Relaxed structures from a DFT study of an O vacancy near the interface of HfO2/SiO2 on Si(110)

They can include metastable forms and reference structures, such as a clean host or a free molecule. Learned potentials proposed many of the starting structures, and made any amorphous part.

A periodic cell (H8Hf68O259Si244), relaxed in HSE06:
579
Lattice="10.8885 11.549 0 -10.8885 11.549 0 -0.6497 0.8591 35.8661" pbc="T T T"
Si 2.399 5.856 0.185
Si 2.398 17.406 0.185
Si -2.868 5.998 0.304
Si 1.174 7.909 0.33
Si -4.174 7.974 0.275
Si 6.713 7.976 0.275
Si -8.342 9.862 0.254
Si 2.545 9.861 0.255
Si -2.986 10.039 0.345
Si 7.903 10.04 0.345
Si -2.869 17.549 0.299
Si 1.174 19.46 0.331
Si -4.124 15.511 0.366
Si 6.766 15.512 0.371
Si -4.388 11.931 0.532
Si 6.501 11.932 0.532
Si -2.78 13.598 0.528
Si 8.109 13.598 0.531
Si -8.299 13.686 0.48
Si 2.59 13.687 0.478
Si 1.111 3.943 0.554
Si -9.652 11.774 0.571
Si 1.236 11.775 0.567
Si 1.112 15.492 0.552
Si 3.927 5.963 2.091
Si 3.927 17.513 2.091
Si -5.583 7.908 2.193
Si 5.305 7.908 2.193
Si -7 9.799 2.229
Si 3.888 9.798 2.23
Si -1.55 5.98 2.291
Si -0.168 7.918 2.292
Si -1.559 9.855 2.273
Si -5.537 15.617 2.284
Si 5.351 15.617 2.286
Si -1.55 17.529 2.287
Si -0.167 19.468 2.293
Si -1.559 21.404 2.275
Si -1.447 2.098 2.432
Si -5.708 11.754 2.407
Si 5.18 11.755 2.407
Si -1.448 13.647 2.428
Si -6.956 13.727 2.388
Si 3.932 13.727 2.386
Si -0.119 0.17 2.462
Si -0.193 4.057 2.458
Si -0.12 11.72 2.457
Si -0.193 15.606 2.455
Si 2.591 5.988 4.119
Si 2.591 17.537 4.119
Si -2.882 5.997 4.221
Si -4.271 7.894 4.169
Si 1.189 7.892 4.214
Si 6.618 7.894 4.169
Si -8.32 9.795 4.204
Si -2.895 9.809 4.213
Si 2.568 9.794 4.203
Si 7.994 9.81 4.215
Si -4.248 11.735 4.246
Si 6.64 11.735 4.246
Si -4.228 15.622 4.232
Si 6.661 15.622 4.234
Si -2.882 17.546 4.217
Si 1.189 19.442 4.215
Si 1.208 4.09 4.315
Si -9.641 11.734 4.316
Si 1.248 11.734 4.31
Si -8.348 13.707 4.274
Si -2.905 13.669 4.262
Si 2.541 13.707 4.273
Si 7.984 13.669 4.266
Si 1.208 15.639 4.312
Si -1.529 5.988 6.146
Si 3.915 5.979 6.096
Si -5.61 7.892 6.101
Si 5.279 7.891 6.101
Si -6.954 9.814 6.131
Si -1.53 9.811 6.144
Si 3.936 9.814 6.129
Si -5.61 11.748 6.15
Si 5.279 11.749 6.15
Si -5.604 15.612 6.137
Si 5.285 15.612 6.138
Si -1.529 17.537 6.143
Si 3.914 17.528 6.096
Si -1.53 21.36 6.147
Si -1.522 2.13 6.184
Si -0.167 4.068 6.225
Si -0.15 7.894 6.152
Si -0.169 11.742 6.162
Si 10.72 11.742 6.17
Si -6.955 13.685 6.159
Si -1.522 13.679 6.179
Si 3.935 13.686 6.158
Si -0.167 15.617 6.222
Si -0.15 19.444 6.153
Si -2.901 5.985 8.047
Si -4.28 7.891 8.031
Si 6.609 7.891 8.031
Si -9.664 11.745 8.04
Si 1.227 11.745 8.027
Si -2.902 17.533 8.043
Si 1.209 4.051 8.143
Si 2.578 5.966 8.064
Si 1.229 7.904 8.059
Si -8.306 9.825 8.068
Si -2.915 9.809 8.061
Si 2.583 9.824 8.064
Si 7.974 9.81 8.065
Si -4.257 11.753 8.066
Si 6.632 11.754 8.066
Si -8.317 13.681 8.074
Si -2.89 13.68 8.104
Si 2.574 13.682 8.074
Si 8 13.68 8.11
Si -4.252 15.601 8.061
Si 1.21 15.601 8.14
Si 6.637 15.602 8.063
Si 2.577 17.516 8.064
Si 1.228 19.455 8.062
Si -1.473 5.998 9.906
Si -0.19 11.729 9.863
Si -1.475 17.548 9.901
Si -0.19 23.278 9.883
Si -1.486 2.123 10.02
Si 3.913 5.933 10.028
Si -5.643 7.888 9.953
Si -0.138 7.919 9.964
Si 5.248 7.888 9.953
Si -6.982 9.828 10.033
Si -1.536 9.818 9.967
Si 3.91 9.826 10.027
Si -5.624 11.754 9.977
Si 5.266 11.752 9.976
Si -6.999 13.686 10.02
Si -1.483 13.673 10.009
Si 3.894 13.687 10.021
Si -5.586 15.577 10.001
Si 5.303 15.582 10.001
Si 3.912 17.484 10.028
Si -0.14 19.469 9.966
Si -1.537 21.367 9.975
Si -0.163 4.071 10.072
Si -0.163 15.623 10.067
Si 1.126 11.73 11.743
Si -2.796 5.999 11.798
Si -4.181 7.877 11.773
Si 6.705 7.885 11.777
Si -9.774 11.732 11.776
Si -4.22 11.77 11.848
Si 6.667 11.767 11.848
Si -8.527 13.716 11.844
Si 2.364 13.72 11.843
Si -4.034 15.573 11.793
Si 6.85 15.579 11.794
Si -2.806 17.549 11.787
Si 1.243 7.868 11.87
Si -2.856 9.826 11.927
Si 8.042 9.827 11.942
Si 1.237 19.415 11.876
Si 2.536 5.936 11.977
Si -8.376 9.842 11.968
Si 2.523 9.842 11.965
Si -2.783 13.608 11.969
Si 8.092 13.612 11.975
Si 2.542 17.491 11.982
Si 1.021 4.065 12.128
Si 1.028 15.621 12.119
Si -5.52 15.651 13.513
Si 5.369 15.654 13.518
Si -5.738 11.982 13.598
Si 5.149 11.989 13.596
Si -7.054 13.891 13.581
Si 3.833 13.897 13.586
Si -5.502 8.006 13.667
Si 5.382 8.004 13.673
Si -6.79 9.918 13.73
Si 4.1 9.924 13.742
Si -0.131 11.708 13.687
Si -0.146 23.287 13.726
Si -1.605 5.992 13.804
Si 4.066 6.007 13.78
Si -0.079 7.781 13.775
Si -1.4 9.687 13.824
Si -1.617 17.538 13.789
Si 4.07 17.557 13.791
Si -0.084 19.321 13.784
Si -1.39 21.243 13.852
Si -1.702 1.901 14.109
Si -1.661 13.445 14.091
Si -0.448 15.54 14.135
Si -0.455 3.981 14.155
O 1.228 11.856 14.661
O -9.716 11.97 14.73
H 5.868 12.266 14.841
H -2.596 6.212 14.893
H -5.025 12.234 14.851
H -2.606 17.742 14.883
O -4.536 8.34 14.952
O 6.347 8.311 14.964
O -7.603 14.333 15.105
O 3.291 14.337 15.114
O 0.834 7.806 15.175
O -5.265 15.511 15.183
O 5.631 15.508 15.185
O 0.826 19.286 15.186
O 3.499 5.479 15.269
O -2.142 9.339 15.262
O 3.511 17.028 15.281
O -2.154 20.883 15.275
O -7.029 9.688 15.353
O 3.855 9.704 15.367
O -2.631 13.017 15.381
O 8.226 13.014 15.404
O 0.235 15.78 15.646
O 0.244 4.201 15.656
Si -6.793 15.584 15.815
Si 4.109 15.584 15.832
Si -3.615 9.233 15.924
Si 7.258 9.226 15.928
O -4.036 10.794 16.11
O 6.813 10.783 16.084
Si 1.248 11.531 16.23
Si -9.66 11.534 16.276
O 0.458 21.66 16.286
O 0.426 10.148 16.373
Si 0.931 20.142 16.543
Si 0.919 8.619 16.556
Si -3.253 12.134 16.612
Si 7.593 12.113 16.621
Si -7.45 9.895 16.876
Si 3.437 9.907 16.891
O -8.188 11.334 16.904
O 2.69 11.346 16.919
O 0.507 12.694 17.004
Si -0.123 4.439 17.205
O 2.411 8.676 17.179
O -10.419 12.565 17.19
Si -0.139 16.049 17.183
O 2.422 20.205 17.169
O -3.696 8.492 17.341
O -1.474 5.339 17.363
O 7.178 8.505 17.355
O -6.862 15.469 17.404
O 4.047 15.471 17.421
O -1.496 16.928 17.35
O -4.315 12.989 17.512
O 6.524 12.952 17.529
O -2.084 11.645 17.625
O 8.743 11.591 17.633
O -0.055 8.021 17.669
O -0.047 19.595 17.679
O -0.438 3.108 18.036
O 1.066 5.225 17.99
O -0.47 14.713 18.022
O 1.045 16.807 17.986
O -6.373 9.908 18.084
O 4.511 9.923 18.102
Si 0.48 13.477 18.389
Si 0.599 1.934 18.527
O -3.826 5.876 18.638
Si -2.237 5.734 18.704
Si -2.241 17.31 18.708
O -3.831 17.431 18.659
O 1.933 13.864 19
O -1.9 7.315 19.15
Si 6.513 13.348 19.108
Si -4.331 13.368 19.093
O -1.902 18.886 19.147
Hf -4.023 7.929 19.168
Si -0.406 7.996 19.222
Hf -4.024 19.498 19.185
Si -0.406 19.566 19.229
O -3.54 14.728 19.348
O 7.299 14.714 19.339
Hf 3.652 15.269 19.335
Hf -7.134 15.377 19.337
Hf -1.758 11.128 19.479
Hf 9.12 11.16 19.494
Si 1.249 5.537 19.587
Si -6.657 9.487 19.643
O -0.104 12.565 19.629
Si 1.243 17.099 19.589
O -0.201 1.026 19.738
O -6.101 7.914 19.668
O 4.786 7.927 19.679
Si 4.223 9.499 19.66
O -5.84 13.64 19.715
O 5.005 13.607 19.748
O 2.835 5.603 19.821
O 2.829 17.124 19.817
O -3.167 9.622 19.872
O 7.701 9.617 19.92
O 0.588 6.979 19.971
O -0.51 9.434 19.956
O -3.605 12.168 19.952
O 7.259 12.165 19.978
O 0.585 18.54 19.978
O -0.522 20.998 19.969
O -1.891 4.976 20.092
O -8.147 9.796 20.13
O 2.729 9.805 20.134
O -1.879 16.554 20.095
O 0.587 4.373 20.478
O 0.577 15.925 20.471
O 5.017 16.336 20.493
O -5.844 16.381 20.49
Hf -3.894 4.553 20.719
O -5.647 10.146 20.712
O 5.217 10.15 20.75
Hf -3.865 16.113 20.732
O -7.928 14.413 20.908
O -4.186 6.721 21.007
O -4.173 18.283 21.025
Hf -9.344 12.95 21.055
Hf 1.606 13.023 21.063
O 2.997 14.505 21.122
Hf 4.51 6.694 21.445
Hf 4.492 18.192 21.412
O -1.85 11.288 21.518
Hf -3.968 10.768 21.586
Hf 6.913 10.76 21.615
O 9.015 11.276 21.555
O -7.738 12.019 21.8
O 3.164 12.043 21.796
Hf -0.791 4.642 21.921
Hf -6.333 13.628 21.91
Hf -0.784 16.192 21.925
O 3.105 7.993 22.041
O -10.179 11.169 21.994
O 0.718 11.213 21.985
Hf 4.588 13.656 21.969
O -4.535 14.625 22.046
O 3.09 19.509 22.023
O -1.343 7.462 22.1
Hf -8.406 9.98 22.142
Hf 2.483 10.016 22.142
O 6.382 14.621 22.064
O -1.342 19.007 22.108
Hf -0.9 9.44 22.225
Hf -0.898 20.99 22.244
O -2.81 5.034 22.515
O -2.806 16.571 22.52
O -3.101 9.216 22.587
O -5.241 12.027 22.596
O 5.649 12.017 22.633
O -3.097 20.762 22.637
O -1.465 2.881 22.716
O -1.467 14.416 22.681
O 0.985 2.166 22.782
O 3.397 5.588 22.762
Hf -3.152 7.123 22.805
O 0.996 13.727 22.81
O 3.402 17.125 22.789
Hf -3.143 18.679 22.821
O 0.946 8.79 22.933
O 0.511 5.552 22.983
O 0.514 17.09 22.994
O 0.948 20.321 22.95
O -5.281 7.394 23.097
O 5.61 7.41 23.112
Hf -0.762 12.433 23.229
Hf 10.103 12.429 23.233
Hf 1.769 6.984 23.442
Hf 1.78 18.519 23.452
O -7.169 14.453 23.621
Hf -3.343 14.446 23.734
O 3.751 14.443 23.714
O -7.11 10.014 23.755
O 3.766 10.028 23.773
Hf 7.557 14.46 23.76
O -1.097 10.5 23.886
O -2.679 12.517 23.868
O 8.207 12.523 23.887
O -1.09 22.05 23.91
O -4.925 16.232 24.443
Hf -5.936 11.68 24.547
O 5.978 16.226 24.454
Hf -6.887 16.391 24.5
Hf 4.012 16.388 24.527
Hf -6.01 8.488 24.615
Hf 4.863 8.5 24.628
O -4.618 10.131 24.61
O 6.257 10.127 24.636
Hf 4.948 11.687 24.576
O -2.561 6.711 24.75
Hf -8.994 13.847 24.702
Hf 1.898 13.855 24.727
O 3.327 7.091 24.819
O -4.863 13.425 24.793
O 6.041 13.422 24.82
O -2.556 18.232 24.753
O 3.334 18.657 24.829
O -10.702 12.72 24.991
O 0.186 12.712 24.999
O 2.094 4.271 25.246
O -7.767 12.345 25.227
O 3.112 12.338 25.253
O 2.088 15.831 25.263
O 0.689 6.806 25.352
Hf -2.624 10.538 25.393
Hf 8.257 10.528 25.405
O 0.69 18.348 25.36
O -2.957 15.055 25.631
O -2.946 3.517 25.658
Hf -3.745 5.445 26.018
O -5.029 7.083 25.996
O -1.224 9.191 25.976
Hf -3.754 16.981 26.012
O -5.028 18.634 25.998
O -1.251 20.713 25.98
Hf -1.095 7.322 26.112
Hf -1.098 18.849 26.117
O -1.997 12.021 26.457
O 8.902 12.009 26.459
O 3.899 5.402 26.641
O -6.392 9.224 26.582
O 4.486 9.217 26.595
O -5.665 11.798 26.61
O 5.214 11.798 26.637
Hf -4.452 13.878 26.737
O 3.891 16.961 26.654
Hf 1.762 5.674 26.787
Hf 6.435 13.898 26.756
Hf 1.753 17.226 26.803
O -9.292 13.607 26.865
O 1.591 13.609 26.88
Hf -10.988 12.079 27.036
Hf -0.106 12.077 27.041
O -3.542 9.872 27.066
O 7.34 9.883 27.088
O -6.481 14.105 27.204
O 4.404 14.114 27.221
O -2.307 6.134 27.326
O -2.317 17.669 27.329
O -9.163 10.836 27.356
O 1.728 10.839 27.368
Hf -7.65 12.354 27.392
Hf 3.236 12.357 27.411
O -4.654 15.802 27.413
O 6.228 15.824 27.419
Hf -6.439 7.34 27.455
Hf 4.455 7.327 27.46
O 0.148 4.69 27.562
O 2.439 7.533 27.6
O 0.139 16.233 27.571
O 2.437 19.092 27.603
Hf -5.192 10.215 27.901
Hf 5.686 10.21 27.917
O -0.139 7.434 27.98
O -0.138 18.972 27.983
Hf 1.118 9.042 28.268
Hf 1.111 20.59 28.268
Hf -6.49 15.729 28.422
Hf 4.393 15.744 28.432
O -0.427 1.77 28.465
O 2.461 4.558 28.459
O -0.495 10.462 28.482
O -4.061 13.123 28.492
O 6.833 13.144 28.505
O -0.434 13.316 28.471
O 2.452 16.108 28.474
O -0.495 22.014 28.48
Hf 1.035 3.056 28.684
Hf 1.029 14.602 28.697
O -5.56 8.513 28.927
O 5.325 8.501 28.935
Hf -1.118 5.683 28.979
O -6.62 11.438 28.996
O 4.269 11.44 29.017
Hf -1.127 17.227 28.985
O -5.981 17.606 29.027
O 4.896 17.622 29.03
O -8.264 13.387 29.25
O 2.62 13.388 29.266
O -2.629 4.623 29.724
O -2.828 11.279 29.7
O 8.058 11.287 29.702
O -2.641 16.173 29.733
Si -1.351 10.654 29.855
Si -1.357 22.203 29.851
Si -3.579 12.687 29.96
Si 7.313 12.697 29.969
O 0.195 4.343 30.127
O 1.754 8.959 30.069
O 0.184 15.892 30.134
O 1.743 20.511 30.071
O -6.216 14.84 30.323
O 4.674 14.851 30.328
O -1.599 9.189 30.39
O -1.617 20.735 30.374
O -1.167 6.745 30.646
Hf -5.529 7.24 30.63
Hf 5.36 7.226 30.633
Hf -6.796 12.685 30.576
Hf 4.096 12.696 30.589
O -2.569 13.741 30.619
O 8.329 13.746 30.628
O -1.169 18.294 30.65
O -0.442 11.515 30.866
O -4.872 12.446 30.888
O 6.021 12.459 30.898
O -0.446 23.057 30.87
O -3.665 7.603 31.003
O -3.668 19.143 31.017
Si -2.716 3.746 31.067
Si -2.725 15.287 31.071
Si -2.101 7.916 31.215
Si -2.104 19.466 31.215
O -6.901 8.402 31.38
O 3.992 8.391 31.385
Si 2.4 8.492 31.494
Si 2.395 20.043 31.493
O 0.432 2.326 31.651
Si 0.054 3.906 31.7
O 0.432 13.877 31.656
Si 0.046 15.455 31.707
Si -5.701 15.594 31.719
Si 5.195 15.607 31.72
O -6.047 17.143 31.7
O 4.85 17.156 31.703
O 1.79 7.054 31.916
O -4.105 15.443 31.882
O 6.791 15.456 31.876
O 1.792 18.601 31.914
O -1.498 4.087 32.102
O -7.598 11.783 32.12
O 3.296 11.791 32.132
Si -11.103 12.458 32.136
Si -0.212 12.458 32.138
O -1.507 15.627 32.108
O 1.103 4.671 32.657
O 1.999 9.526 32.653
O 1.094 16.223 32.662
O 1.992 21.072 32.656
O -1.924 8.307 32.774
O -6.465 14.668 32.831
O 4.433 14.677 32.831
O -1.916 19.871 32.77
O -1.599 12.661 32.938
O 9.29 12.664 32.94
Si -8.606 11.033 33.138
Si 2.286 11.034 33.141
O -10.022 11.797 33.118
O 0.867 11.795 33.12
Si 1.287 6.204 33.182
Si 1.284 17.756 33.182
O -0.181 6.622 33.677
O -0.182 18.18 33.676
Si -1.313 7.67 34.101
Si -1.314 19.229 34.098
O 2.269 6.416 34.475
Si -1.923 12.701 34.512
Si 8.966 12.702 34.514
Si -6.529 14.619 34.458
Si 4.363 14.623 34.459
O 2.268 17.968 34.475
O -8.142 10.935 34.7
O 2.747 10.933 34.704
O -2.461 6.877 34.912
H -5.723 8.799 34.949
H 5.163 8.802 34.949
O -2.712 11.336 34.906
O 8.176 11.337 34.906
O -2.738 14.042 34.934
O 8.152 14.043 34.938
O -8.069 14.627 34.944
O 2.822 14.629 34.942
O -2.466 18.435 34.903
O -0.632 8.826 35.006
O -5.848 13.252 35.012
O 5.043 13.255 35.012
O -5.766 15.965 34.964
O 5.124 15.969 34.968
O -0.634 20.381 35.009
O -0.508 1.248 35.246
O -0.508 12.799 35.243
H -0.483 4.625 35.284
H -0.483 16.177 35.281
